Relaxed surfaces of Ba2Ir3O9 (I23)

Miller indices refer to the conventional cell with roughly a = 9.5 Å. A slab's termination, or an adsorbate's site, needn't be the most stable one. Unless it was free, the lattice is the bulk crystal's, which may come from another functional.

A (110) slab (8 Ba, 12 Ir and 36 O atoms), relaxed in RPBE with the first 29 atoms held:
56
Lattice="8.3461 0 0 -2.7792 7.8698 0 0 0 29.2614" pbc="T T F"
Ir 3.65 3.322 11.056
O 5.359 3.948 11.915
O 3.487 1.602 12.089
Ir 0.869 5.289 12.34
O 1.939 6.957 12.255
O -0.205 3.624 12.429
O 6.335 1.423 12.459
O 2.577 4.231 12.452
O -0.768 6.448 12.457
Ba 4.483 6.336 12.649
Ir 4.697 0.741 13.401
Ir 6.432 3.194 13.401
Ba 1.699 2.402 14.154
O 4.795 2.512 14.344
O 0.773 5.357 14.346
O 6.269 4.949 14.374
O -2.431 7.773 14.351
O 3.13 0.21 14.548
Ir -0.864 6.515 14.462
O 3.133 7.756 14.713
O -0.845 2.433 14.888
Ir 7.479 0.613 15.747
O -0.844 6.351 16.468
O 0.771 1.09 16.808
Ba 6.035 3.935 16.808
O 4.796 6.78 16.808
Ba 1.701 7.001 16.808
O 6.27 1.319 17.148
Ir -1.913 7.257 17.87
O 0.56 3.705 8.016
O 2.032 6.323 8.205
Ir 1.77 4.68 8.919
O 4.732 2.36 9.756
Ba 3.474 0.155 9.931
O 2.036 2.918 10.031
O 3.471 4.91 9.982
Ba 7.162 3.035 10.068
O 0.606 5.325 10.373
O 2.602 0.056 18.646
O 6.129 5.554 18.896
O -0.847 3.028 19.134
Ir 6.447 1.319 19.185
O 8.168 0.266 19.318
O 4.783 2.408 19.295
O 2.565 7.511 19.31
O 0.745 5.364 19.499
Ba 1.682 2.375 19.663
Ir -1.008 4.723 20.198
Ir 0.781 7.225 20.246
Ba 4.381 6.35 21.021
O 6.329 1.403 21.153
O -0.731 6.39 21.218
O 3.587 0.983 21.297
Ir 4.657 2.62 21.257
O 5.885 4.116 21.347
O 3.179 3.802 21.41

A (110) slab with H added as an adsorbate (8 Ba, 1 H, 12 Ir and 36 O atoms), relaxed in RPBE with the first 46 atoms held:
57
Lattice="8.3461 0 0 -2.7792 7.8698 0 0 0 29.2614" pbc="T T F"
O 3.179 3.802 6.602
O 3.587 0.983 6.714
O 5.885 4.116 6.664
Ir 4.657 2.62 6.754
O -0.731 6.39 6.793
O 6.329 1.403 6.859
Ba 4.381 6.35 6.99
Ir -1.008 4.723 7.814
Ir 0.781 7.225 7.766
Ba 1.682 2.375 8.348
O 0.745 5.364 8.513
O 8.168 0.266 8.693
O 4.783 2.408 8.716
O 2.565 7.511 8.701
Ir 6.447 1.319 8.826
O -0.847 3.028 8.877
O 6.129 5.554 9.116
O 2.602 0.056 9.366
Ir -1.913 7.257 10.142
O 6.27 1.319 10.863
O 0.771 1.09 11.203
Ba 6.035 3.935 11.203
O 4.796 6.78 11.203
Ba 1.701 7.001 11.203
O -0.844 6.351 11.544
Ir 7.479 0.613 12.265
O -0.845 2.433 13.124
O 3.133 7.756 13.298
O 3.13 0.21 13.463
Ir -0.864 6.515 13.549
O 6.269 4.949 13.638
O 4.795 2.512 13.667
O 0.773 5.357 13.666
O -2.431 7.773 13.661
Ba 1.699 2.402 13.858
Ir 4.697 0.741 14.61
Ir 6.432 3.194 14.61
Ba 4.483 6.336 15.363
O 6.335 1.423 15.553
O -0.205 3.624 15.582
O 2.577 4.231 15.559
O -0.768 6.448 15.554
Ir 0.869 5.289 15.671
O 1.939 6.957 15.757
O 3.487 1.602 15.922
O 5.359 3.948 16.096
Ir 3.676 3.301 16.99
O 0.671 5.306 17.692
Ba 3.384 0.096 17.926
O 1.979 2.987 17.998
Ba 7.158 3.142 17.98
O 3.533 4.987 18.024
O 4.7 2.3 18.286
Ir 1.955 4.658 19.113
O 0.09 4.152 20.006
O 2.445 5.094 20.731
H 0.217 4.239 20.964

A (110) slab with H added as an adsorbate (8 Ba, 1 H, 12 Ir and 36 O atoms), relaxed in RPBE with the first 38 atoms held:
57
Lattice="8.3461 0 0 -2.7792 7.8698 0 0 0 29.2614" pbc="T T F"
O 0.56 3.705 6.766
O 2.032 6.323 6.955
Ir 1.77 4.68 7.669
O 4.732 2.36 8.506
Ba 3.474 0.155 8.681
O 3.471 4.91 8.732
O 2.036 2.918 8.781
Ba 7.162 3.035 8.818
O 0.606 5.325 9.123
Ir 3.65 3.322 9.806
O 5.359 3.948 10.665
O 3.487 1.602 10.839
O 1.939 6.957 11.005
Ir 0.869 5.289 11.09
O 6.335 1.423 11.209
O -0.205 3.624 11.179
O 2.577 4.231 11.202
O -0.768 6.448 11.207
Ba 4.483 6.336 11.399
Ir 4.697 0.741 12.151
Ir 6.432 3.194 12.151
Ba 1.699 2.402 12.904
O 4.795 2.512 13.094
O 6.269 4.949 13.124
O 0.773 5.357 13.096
O -2.431 7.773 13.101
Ir -0.864 6.515 13.212
O 3.13 0.21 13.298
O 3.133 7.756 13.463
O -0.845 2.433 13.638
Ir 7.479 0.613 14.497
O -0.844 6.351 15.218
O 0.771 1.09 15.558
Ba 6.035 3.935 15.558
O 4.796 6.78 15.558
Ba 1.701 7.001 15.558
O 6.27 1.319 15.898
Ir -1.913 7.257 16.62
O 2.614 0.042 17.422
O 6.213 5.547 17.643
O -0.844 3.072 17.734
O 4.636 2.448 17.79
Ir 6.392 1.367 17.937
O 0.991 5.145 17.865
O 2.598 7.471 18.037
O 8.144 0.302 18.083
Ba 1.685 2.335 18.369
Ir -0.702 4.76 18.882
Ir 0.858 6.848 18.855
Ba 4.342 6.232 19.615
Ir 5.011 2.635 19.708
O 3.554 0.861 19.913
O 6.515 1.364 19.952
O 6.185 4.128 20.042
O 3.53 3.681 20.134
O 0.417 5.629 20.3
H 3.564 0.682 20.867

A (110) slab (8 Ba, 12 Ir and 36 O atoms), relaxed in RPBE with the first 46 atoms held:
56
Lattice="8.3461 0 0 -2.7792 7.8698 0 0 0 29.2614" pbc="T T F"
O 3.179 3.802 6.602
O 3.587 0.983 6.714
O 5.885 4.116 6.664
Ir 4.657 2.62 6.754
O -0.731 6.39 6.793
O 6.329 1.403 6.859
Ba 4.381 6.35 6.99
Ir -1.008 4.723 7.814
Ir 0.781 7.225 7.766
Ba 1.682 2.375 8.348
O 0.745 5.364 8.513
O 8.168 0.266 8.693
O 4.783 2.408 8.716
O 2.565 7.511 8.701
Ir 6.447 1.319 8.826
O -0.847 3.028 8.877
O 6.129 5.554 9.116
O 2.602 0.056 9.366
Ir -1.913 7.257 10.142
O 6.27 1.319 10.863
O 0.771 1.09 11.203
Ba 6.035 3.935 11.203
O 4.796 6.78 11.203
Ba 1.701 7.001 11.203
O -0.844 6.351 11.544
Ir 7.479 0.613 12.265
O -0.845 2.433 13.124
O 3.133 7.756 13.298
O 3.13 0.21 13.463
Ir -0.864 6.515 13.549
O 6.269 4.949 13.638
O 4.795 2.512 13.667
O 0.773 5.357 13.666
O -2.431 7.773 13.661
Ba 1.699 2.402 13.858
Ir 4.697 0.741 14.61
Ir 6.432 3.194 14.61
Ba 4.483 6.336 15.363
O 6.335 1.423 15.553
O -0.205 3.624 15.582
O 2.577 4.231 15.559
O -0.768 6.448 15.554
Ir 0.869 5.289 15.671
O 1.939 6.957 15.757
O 3.487 1.602 15.922
O 5.359 3.948 16.096
Ir 3.66 3.289 17.001
O 0.602 5.311 17.638
Ba 7.176 3.02 17.939
O 2.042 2.889 18.017
Ba 3.453 0.127 18.073
O 3.471 4.877 18.065
O 4.748 2.32 18.273
Ir 1.763 4.669 19.107
O 2.016 6.32 19.806
O 0.536 3.708 20.003

A (110) slab with OH added as an adsorbate (8 Ba, 1 H, 12 Ir and 37 O atoms), relaxed in RPBE with the first 38 atoms held:
58
Lattice="8.3461 0 0 -2.7792 7.8698 0 0 0 29.2614" pbc="T T F"
O 0.56 3.705 6.766
O 2.032 6.323 6.955
Ir 1.77 4.68 7.669
O 4.732 2.36 8.506
Ba 3.474 0.155 8.681
O 3.471 4.91 8.732
O 2.036 2.918 8.781
Ba 7.162 3.035 8.818
O 0.606 5.325 9.123
Ir 3.65 3.322 9.806
O 5.359 3.948 10.665
O 3.487 1.602 10.839
O 1.939 6.957 11.005
Ir 0.869 5.289 11.09
O 6.335 1.423 11.209
O -0.205 3.624 11.179
O 2.577 4.231 11.202
O -0.768 6.448 11.207
Ba 4.483 6.336 11.399
Ir 4.697 0.741 12.151
Ir 6.432 3.194 12.151
Ba 1.699 2.402 12.904
O 4.795 2.512 13.094
O 6.269 4.949 13.124
O 0.773 5.357 13.096
O -2.431 7.773 13.101
Ir -0.864 6.515 13.212
O 3.13 0.21 13.298
O 3.133 7.756 13.463
O -0.845 2.433 13.638
Ir 7.479 0.613 14.497
O -0.844 6.351 15.218
O 0.771 1.09 15.558
Ba 6.035 3.935 15.558
O 4.796 6.78 15.558
Ba 1.701 7.001 15.558
O 6.27 1.319 15.898
Ir -1.913 7.257 16.62
O -0.153 7.846 17.464
O 6.121 5.574 17.617
O 4.687 2.525 17.74
O -0.793 3.057 17.769
Ir 6.415 1.376 17.927
O 2.636 7.495 18.048
O 8.147 0.317 18.081
O 0.872 5.273 18.212
Ba 1.713 2.271 18.389
Ir -0.931 4.756 18.8
Ir 0.921 7.131 19.016
Ir 4.866 2.544 19.677
O 3.606 0.998 19.862
O 6.485 1.415 19.935
O 5.953 4.148 19.922
O -0.687 6.352 19.897
Ba 4.473 6.395 19.884
O 3.415 3.581 20.16
O 1.992 6.477 20.616
H 1.441 5.8 21.044

A (110) slab with OH added as an adsorbate (8 Ba, 1 H, 12 Ir and 37 O atoms), relaxed in RPBE with the first 46 atoms held:
58
Lattice="8.3461 0 0 -2.7792 7.8698 0 0 0 29.2614" pbc="T T F"
O 3.179 3.802 6.602
O 3.587 0.983 6.714
O 5.885 4.116 6.664
Ir 4.657 2.62 6.754
O -0.731 6.39 6.793
O 6.329 1.403 6.859
Ba 4.381 6.35 6.99
Ir -1.008 4.723 7.814
Ir 0.781 7.225 7.766
Ba 1.682 2.375 8.348
O 0.745 5.364 8.513
O 8.168 0.266 8.693
O 4.783 2.408 8.716
O 2.565 7.511 8.701
Ir 6.447 1.319 8.826
O -0.847 3.028 8.877
O 6.129 5.554 9.116
O 2.602 0.056 9.366
Ir -1.913 7.257 10.142
O 6.27 1.319 10.863
O 0.771 1.09 11.203
Ba 6.035 3.935 11.203
O 4.796 6.78 11.203
Ba 1.701 7.001 11.203
O -0.844 6.351 11.544
Ir 7.479 0.613 12.265
O -0.845 2.433 13.124
O 3.133 7.756 13.298
O 3.13 0.21 13.463
Ir -0.864 6.515 13.549
O 6.269 4.949 13.638
O 4.795 2.512 13.667
O 0.773 5.357 13.666
O -2.431 7.773 13.661
Ba 1.699 2.402 13.858
Ir 4.697 0.741 14.61
Ir 6.432 3.194 14.61
Ba 4.483 6.336 15.363
O 6.335 1.423 15.553
O -0.205 3.624 15.582
O 2.577 4.231 15.559
O -0.768 6.448 15.554
Ir 0.869 5.289 15.671
O 1.939 6.957 15.757
O 3.487 1.602 15.922
O 5.359 3.948 16.096
Ir 3.681 3.288 17.018
O 0.624 5.33 17.615
Ba 7.344 2.416 17.943
O 0.159 0.087 18.042
Ba 2.822 0.104 18.005
O 2.026 2.92 17.974
O 3.449 4.887 18.054
O 4.678 2.304 18.252
H 5.292 7.282 18.59
Ir 1.732 4.693 19.08
O 1.97 6.304 19.822
O 0.596 3.686 20.005

A (110) slab (8 Ba, 12 Ir and 36 O atoms), relaxed in RPBE with the first 38 atoms held:
56
Lattice="8.3461 0 0 -2.7792 7.8698 0 0 0 29.2614" pbc="T T F"
O 0.56 3.705 6.766
O 2.032 6.323 6.955
Ir 1.77 4.68 7.669
O 4.732 2.36 8.506
Ba 3.474 0.155 8.681
O 3.471 4.91 8.732
O 2.036 2.918 8.781
Ba 7.162 3.035 8.818
O 0.606 5.325 9.123
Ir 3.65 3.322 9.806
O 5.359 3.948 10.665
O 3.487 1.602 10.839
O 1.939 6.957 11.005
Ir 0.869 5.289 11.09
O 6.335 1.423 11.209
O -0.205 3.624 11.179
O 2.577 4.231 11.202
O -0.768 6.448 11.207
Ba 4.483 6.336 11.399
Ir 4.697 0.741 12.151
Ir 6.432 3.194 12.151
Ba 1.699 2.402 12.904
O 4.795 2.512 13.094
O 6.269 4.949 13.124
O 0.773 5.357 13.096
O -2.431 7.773 13.101
Ir -0.864 6.515 13.212
O 3.13 0.21 13.298
O 3.133 7.756 13.463
O -0.845 2.433 13.638
Ir 7.479 0.613 14.497
O -0.844 6.351 15.218
O 0.771 1.09 15.558
Ba 6.035 3.935 15.558
O 4.796 6.78 15.558
Ba 1.701 7.001 15.558
O 6.27 1.319 15.898
Ir -1.913 7.257 16.62
O 2.581 0.03 17.413
O 6.125 5.576 17.656
O 4.707 2.487 17.779
O -0.74 3.075 17.784
Ir 6.464 1.391 17.957
O 8.195 0.335 18.104
O 0.905 5.352 18.132
O 2.724 7.476 18.111
Ba 1.747 2.336 18.443
Ir -0.86 4.774 18.808
Ir 0.938 7.232 18.898
Ir 4.943 2.575 19.713
O -0.605 6.412 19.844
Ba 4.611 6.38 19.815
O 3.708 0.992 19.922
O 6.556 1.415 19.977
O 6.049 4.167 19.984
O 3.489 3.661 20.152

A (110) slab with OH added as an adsorbate (8 Ba, 1 H, 12 Ir and 37 O atoms), relaxed in RPBE with the first 28 atoms held:
58
Lattice="8.3461 0 0 -2.7792 7.8698 0 0 0 29.2614" pbc="T T F"
O 0.54 3.701 6.757
O 2.011 6.319 6.952
Ir 1.761 4.668 7.654
O 4.748 2.321 8.487
Ba 3.453 0.128 8.685
O 2.039 2.889 8.746
O 3.471 4.876 8.694
Ba 7.175 3.021 8.822
O 0.602 5.313 9.122
Ir 3.66 3.29 9.76
O 5.359 3.948 10.665
O 3.487 1.602 10.839
O 1.939 6.957 11.005
Ir 0.869 5.289 11.09
O 6.335 1.423 11.209
O -0.205 3.624 11.179
O 2.577 4.231 11.202
O -0.768 6.448 11.207
Ba 4.483 6.336 11.399
Ir 4.697 0.741 12.151
Ir 6.432 3.194 12.151
Ba 1.699 2.402 12.904
O 4.795 2.512 13.094
O 6.269 4.949 13.124
O 0.773 5.357 13.096
O -2.431 7.773 13.101
Ir -0.864 6.515 13.212
O 3.13 0.21 13.298
O 3.131 7.74 13.464
O -0.841 2.435 13.648
Ir 7.485 0.598 14.498
O -0.829 6.311 15.239
Ba 6.026 3.865 15.474
O 4.797 6.771 15.53
O 0.767 1.056 15.578
Ba 1.718 7.003 15.585
O 6.258 1.267 15.94
Ir -1.931 7.23 16.609
O -0.177 7.819 17.475
O 6.111 5.527 17.572
O 4.676 2.495 17.764
O -0.812 3.014 17.781
Ir 6.4 1.341 17.953
O 8.124 0.273 18.084
O 2.618 7.457 18.077
O 0.835 5.245 18.221
Ba 1.691 2.232 18.412
Ir -0.972 4.724 18.786
Ir 0.889 7.096 19.028
Ir 4.846 2.503 19.698
O 3.577 0.963 19.879
O 5.931 4.116 19.927
O -0.732 6.32 19.887
Ba 4.438 6.349 19.889
O 6.472 1.381 19.959
O 3.397 3.543 20.187
O 1.956 6.435 20.626
H 1.409 5.758 21.058

A (110) slab with OH added as an adsorbate (8 Ba, 1 H, 12 Ir and 37 O atoms), relaxed in RPBE with the first 28 atoms held:
58
Lattice="8.3461 0 0 -2.7792 7.8698 0 0 0 29.2614" pbc="T T F"
O 3.179 3.804 6.603
O 3.586 0.984 6.713
O 5.885 4.116 6.663
Ir 4.656 2.621 6.754
O -0.732 6.391 6.794
O 6.328 1.404 6.858
Ba 4.381 6.352 6.989
Ir -1.009 4.723 7.814
Ir 0.78 7.226 7.766
Ba 1.681 2.376 8.348
O 0.744 5.364 8.512
O 8.168 0.266 8.693
O 4.782 2.408 8.716
O 2.564 7.511 8.701
Ir 6.446 1.319 8.826
O -0.848 3.028 8.877
O 6.13 5.554 9.116
O 2.601 0.057 9.365
Ir -1.913 7.257 10.142
O 6.27 1.319 10.863
O 0.771 1.09 11.203
Ba 6.035 3.935 11.203
O 4.796 6.78 11.203
Ba 1.701 7.001 11.203
O -0.844 6.351 11.544
Ir 7.479 0.613 12.265
O -0.845 2.433 13.124
O 3.133 7.756 13.298
O 3.134 0.193 13.433
Ir -0.877 6.512 13.541
O 4.799 2.501 13.644
O 6.287 4.944 13.644
O 0.762 5.352 13.662
O -2.437 7.77 13.67
Ba 1.726 2.433 13.822
Ir 4.694 0.725 14.585
Ir 6.418 3.205 14.612
O 6.301 1.433 15.541
O -0.729 6.461 15.52
O -0.217 3.629 15.608
O 2.6 4.231 15.559
Ir 0.901 5.282 15.657
Ba 4.658 6.53 15.747
O 1.955 6.956 15.733
O 3.399 1.599 15.844
O 5.34 3.938 16.105
Ir 3.656 3.269 16.991
O 0.652 5.339 17.601
Ba 7.317 2.498 17.932
O 0.096 0.057 17.974
Ba 2.874 0.111 17.962
O 2.006 2.91 17.961
O 3.469 4.854 18.067
O 4.657 2.232 18.193
H 5.295 7.392 18.697
Ir 1.739 4.68 19.08
O 1.984 6.297 19.814
O 0.569 3.691 19.989

A (110) slab with O2H added as an adsorbate (8 Ba, 1 H, 12 Ir and 38 O atoms), relaxed in RPBE with the first 28 atoms held:
59
Lattice="8.3461 0 0 -2.7792 7.8698 0 0 0 29.2614" pbc="T T F"
O 0.54 3.701 6.757
O 2.011 6.319 6.952
Ir 1.761 4.668 7.654
O 4.748 2.321 8.487
Ba 3.453 0.128 8.685
O 2.039 2.889 8.746
O 3.471 4.876 8.694
Ba 7.175 3.021 8.822
O 0.602 5.313 9.122
Ir 3.66 3.29 9.76
O 5.359 3.948 10.665
O 3.487 1.602 10.839
O 1.939 6.957 11.005
Ir 0.869 5.289 11.09
O 6.335 1.423 11.209
O -0.205 3.624 11.179
O 2.577 4.231 11.202
O -0.768 6.448 11.207
Ba 4.483 6.336 11.399
Ir 4.697 0.741 12.151
Ir 6.432 3.194 12.151
Ba 1.699 2.402 12.904
O 4.795 2.512 13.094
O 6.269 4.949 13.124
O 0.773 5.357 13.096
O -2.431 7.773 13.101
Ir -0.864 6.515 13.212
O 3.13 0.21 13.298
O 3.129 7.739 13.464
O -0.845 2.433 13.65
Ir 7.483 0.594 14.498
O -0.824 6.321 15.237
Ba 6.003 3.832 15.466
O 4.805 6.77 15.526
O 0.757 1.051 15.575
Ba 1.717 6.995 15.592
O 6.24 1.242 15.945
Ir -1.923 7.231 16.604
O 6.109 5.505 17.527
O -0.175 7.846 17.499
O 4.683 2.458 17.81
O -0.796 2.981 17.766
Ir 6.413 1.318 17.961
O 8.122 0.236 18.082
O 2.618 7.434 18.111
O 0.831 5.18 18.183
Ba 1.669 2.171 18.629
Ir -0.976 4.72 18.735
Ir 0.899 7.05 19.026
Ir 4.913 2.49 19.738
O -0.788 6.378 19.778
O 5.983 4.11 19.918
O 3.669 0.909 20.018
O 6.547 1.378 19.968
Ba 4.428 6.344 19.97
O 3.474 3.51 20.271
O 1.838 6.199 20.567
H 4.553 0.061 21.394
O 2.254 7.106 21.678

A (110) slab with O2H added as an adsorbate (8 Ba, 1 H, 12 Ir and 38 O atoms), relaxed in RPBE with the first 28 atoms held:
59
Lattice="8.3461 0 0 -2.7792 7.8698 0 0 0 29.2614" pbc="T T F"
O 0.54 3.701 6.757
O 2.011 6.319 6.952
Ir 1.761 4.668 7.654
O 4.748 2.321 8.487
Ba 3.453 0.128 8.685
O 2.039 2.889 8.746
O 3.471 4.876 8.694
Ba 7.175 3.021 8.822
O 0.602 5.313 9.122
Ir 3.66 3.29 9.76
O 5.359 3.948 10.665
O 3.487 1.602 10.839
O 1.939 6.957 11.005
Ir 0.869 5.289 11.09
O 6.335 1.423 11.209
O -0.205 3.624 11.179
O 2.577 4.231 11.202
O -0.768 6.448 11.207
Ba 4.483 6.336 11.399
Ir 4.697 0.741 12.151
Ir 6.432 3.194 12.151
Ba 1.699 2.402 12.904
O 4.795 2.512 13.094
O 6.269 4.949 13.124
O 0.773 5.357 13.096
O -2.431 7.773 13.101
Ir -0.864 6.515 13.212
O 3.13 0.21 13.298
O 3.134 7.741 13.458
O -0.846 2.427 13.638
Ir 7.485 0.596 14.5
O -0.827 6.349 15.227
Ba 6.059 3.927 15.545
O 4.804 6.757 15.54
O 0.751 1.079 15.561
Ba 1.715 6.967 15.58
O 6.258 1.277 15.917
Ir -1.92 7.254 16.608
O 2.568 0.042 17.472
O 6.324 5.536 17.608
O -0.853 3.03 17.736
O 4.654 2.476 17.75
Ir 6.383 1.337 17.923
O 0.736 5.381 17.985
O 2.595 7.478 18.032
O 8.095 0.271 18.053
Ba 1.588 2.277 18.586
Ir 0.844 7.128 18.948
Ir -0.857 4.634 18.96
Ir 4.826 2.494 19.674
O -0.813 6.422 19.797
O 3.614 0.95 19.899
O 6.461 1.403 19.918
O 5.861 4.158 19.888
Ba 4.456 6.387 19.889
O 3.435 3.551 20.224
O 0.218 3.831 20.181
O 1.916 6.308 20.459
H 1.447 5.5 20.739

A (110) slab with O2H added as an adsorbate (8 Ba, 1 H, 12 Ir and 38 O atoms), relaxed in RPBE with the first 28 atoms held:
59
Lattice="8.3461 0 0 -2.7792 7.8698 0 0 0 29.2614" pbc="T T F"
O 0.54 3.701 6.757
O 2.011 6.319 6.952
Ir 1.761 4.668 7.654
O 4.748 2.321 8.487
Ba 3.453 0.128 8.685
O 2.039 2.889 8.746
O 3.471 4.876 8.694
Ba 7.175 3.021 8.822
O 0.602 5.313 9.122
Ir 3.66 3.29 9.76
O 5.359 3.948 10.665
O 3.487 1.602 10.839
O 1.939 6.957 11.005
Ir 0.869 5.289 11.09
O 6.335 1.423 11.209
O -0.205 3.624 11.179
O 2.577 4.231 11.202
O -0.768 6.448 11.207
Ba 4.483 6.336 11.399
Ir 4.697 0.741 12.151
Ir 6.432 3.194 12.151
Ba 1.699 2.402 12.904
O 4.795 2.512 13.094
O 6.269 4.949 13.124
O 0.773 5.357 13.096
O -2.431 7.773 13.101
Ir -0.864 6.515 13.212
O 3.13 0.21 13.298
O 3.131 7.738 13.461
O -0.842 2.433 13.647
Ir 7.483 0.595 14.496
O -0.83 6.313 15.24
Ba 6.024 3.858 15.477
O 4.795 6.767 15.526
O 0.759 1.049 15.579
Ba 1.72 6.997 15.585
O 6.254 1.259 15.938
Ir -1.935 7.229 16.611
O -0.177 7.822 17.468
O 6.094 5.522 17.57
O 4.679 2.484 17.755
O -0.818 3.011 17.768
Ir 6.396 1.331 17.951
O 8.114 0.263 18.084
O 2.614 7.446 18.077
O 0.826 5.243 18.229
Ba 1.66 2.239 18.471
Ir -0.98 4.732 18.781
Ir 0.86 7.1 19.027
Ir 4.851 2.499 19.687
O 3.557 0.978 19.867
O 5.95 4.097 19.929
Ba 4.433 6.32 19.867
O -0.82 6.376 19.889
O 6.459 1.353 19.958
O 3.415 3.564 20.141
O 1.865 6.456 20.631
H 0.238 5.691 21.226
O 1.181 5.42 21.398

A (110) slab (8 Ba, 12 Ir and 36 O atoms), relaxed in RPBE with the first 28 atoms held:
56
Lattice="8.3461 0 0 -2.7792 7.8698 0 0 0 29.2614" pbc="T T F"
O 0.54 3.701 6.757
O 2.011 6.319 6.952
Ir 1.761 4.668 7.654
O 4.748 2.321 8.487
Ba 3.453 0.128 8.685
O 2.039 2.889 8.746
O 3.471 4.876 8.694
Ba 7.175 3.021 8.822
O 0.602 5.313 9.122
Ir 3.66 3.29 9.76
O 5.359 3.948 10.665
O 3.487 1.602 10.839
O 1.939 6.957 11.005
Ir 0.869 5.289 11.09
O 6.335 1.423 11.209
O -0.205 3.624 11.179
O 2.577 4.231 11.202
O -0.768 6.448 11.207
Ba 4.483 6.336 11.399
Ir 4.697 0.741 12.151
Ir 6.432 3.194 12.151
Ba 1.699 2.402 12.904
O 4.795 2.512 13.094
O 6.269 4.949 13.124
O 0.773 5.357 13.096
O -2.431 7.773 13.101
Ir -0.864 6.515 13.212
O 3.13 0.21 13.298
O 3.132 7.739 13.465
O -0.839 2.439 13.654
Ir 7.486 0.601 14.5
O -0.822 6.305 15.233
Ba 6.056 3.857 15.486
O 4.801 6.769 15.531
Ba 1.757 6.968 15.543
O 0.763 1.056 15.565
O 6.272 1.261 15.97
Ir -1.926 7.224 16.598
O -0.209 7.858 17.408
O 6.119 5.526 17.611
O 4.704 2.451 17.818
O -0.749 3.013 17.817
Ir 6.454 1.342 17.994
O 8.179 0.28 18.106
O 0.873 5.302 18.134
O 2.703 7.425 18.129
Ba 1.744 2.283 18.47
Ir -0.9 4.727 18.795
Ir 0.906 7.179 18.895
Ir 4.929 2.51 19.749
Ba 4.596 6.331 19.814
O -0.652 6.373 19.826
O 3.685 0.93 19.937
O 6.546 1.354 20.015
O 6.026 4.118 19.985
O 3.472 3.596 20.188

A (110) slab with H added as an adsorbate (8 Ba, 1 H, 12 Ir and 36 O atoms), relaxed in RPBE with the first 28 atoms held:
57
Lattice="8.3461 0 0 -2.7792 7.8698 0 0 0 29.2614" pbc="T T F"
O 3.179 3.804 6.603
O 3.586 0.984 6.713
O 5.885 4.116 6.663
Ir 4.656 2.621 6.754
O -0.732 6.391 6.794
O 6.328 1.404 6.858
Ba 4.381 6.352 6.989
Ir -1.009 4.723 7.814
Ir 0.78 7.226 7.766
Ba 1.681 2.376 8.348
O 0.744 5.364 8.512
O 8.168 0.266 8.693
O 4.782 2.408 8.716
O 2.564 7.511 8.701
Ir 6.446 1.319 8.826
O -0.848 3.028 8.877
O 6.13 5.554 9.116
O 2.601 0.057 9.365
Ir -1.913 7.257 10.142
O 6.27 1.319 10.863
O 0.771 1.09 11.203
Ba 6.035 3.935 11.203
O 4.796 6.78 11.203
Ba 1.701 7.001 11.203
O -0.844 6.351 11.544
Ir 7.479 0.613 12.265
O -0.845 2.433 13.124
O 3.133 7.756 13.298
O 3.128 0.205 13.435
O 4.787 2.514 13.638
O 6.254 4.954 13.641
Ir -0.876 6.522 13.557
O 0.737 5.345 13.709
O -2.438 7.78 13.668
Ba 1.701 2.433 13.843
Ir 4.687 0.744 14.587
Ir 6.418 3.193 14.601
Ba 4.468 6.338 15.361
O 2.593 4.26 15.545
O 6.3 1.435 15.551
O -0.23 3.626 15.628
O -0.778 6.47 15.569
Ir 0.864 5.291 15.707
O 3.38 1.596 15.843
O 1.926 6.974 15.785
O 5.333 3.955 16.105
Ir 3.64 3.273 16.965
O 0.675 5.294 17.724
Ba 3.246 0.086 17.858
O 1.94 2.95 17.967
Ba 7.094 3.102 17.977
O 3.513 4.92 18.047
O 4.649 2.22 18.225
Ir 1.923 4.58 19.124
O 0.061 4.055 20.008
O 2.426 5.01 20.742
H 0.196 4.12 20.967

A (110) slab with H added as an adsorbate (8 Ba, 1 H, 12 Ir and 36 O atoms), relaxed in RPBE with the first 28 atoms held:
57
Lattice="8.3461 0 0 -2.7792 7.8698 0 0 0 29.2614" pbc="T T F"
O 0.54 3.701 6.757
O 2.011 6.319 6.952
Ir 1.761 4.668 7.654
O 4.748 2.321 8.487
Ba 3.453 0.128 8.685
O 2.039 2.889 8.746
O 3.471 4.876 8.694
Ba 7.175 3.021 8.822
O 0.602 5.313 9.122
Ir 3.66 3.29 9.76
O 5.359 3.948 10.665
O 3.487 1.602 10.839
O 1.939 6.957 11.005
Ir 0.869 5.289 11.09
O 6.335 1.423 11.209
O -0.205 3.624 11.179
O 2.577 4.231 11.202
O -0.768 6.448 11.207
Ba 4.483 6.336 11.399
Ir 4.697 0.741 12.151
Ir 6.432 3.194 12.151
Ba 1.699 2.402 12.904
O 4.795 2.512 13.094
O 6.269 4.949 13.124
O 0.773 5.357 13.096
O -2.431 7.773 13.101
Ir -0.864 6.515 13.212
O 3.13 0.21 13.298
O 3.142 7.733 13.455
O -0.843 2.43 13.651
Ir 7.487 0.593 14.507
O -0.817 6.317 15.226
Ba 6.055 3.879 15.52
Ba 1.728 6.952 15.519
O 0.759 1.048 15.575
O 4.824 6.766 15.554
O 6.25 1.248 15.952
Ir -1.887 7.228 16.613
O 2.634 0.007 17.423
O 6.241 5.507 17.621
O -0.841 3.018 17.743
O 4.642 2.404 17.819
O 0.995 5.103 17.858
Ir 6.399 1.317 17.964
O 2.613 7.422 18.048
O 8.158 0.256 18.094
Ba 1.696 2.292 18.389
Ir 0.869 6.803 18.85
Ir -0.698 4.712 18.873
Ba 4.371 6.181 19.613
Ir 5.02 2.583 19.73
O 3.569 0.811 19.927
O 6.532 1.32 19.98
O 6.19 4.088 20.044
O 3.538 3.632 20.149
O 0.418 5.585 20.291
H 3.598 0.624 20.879
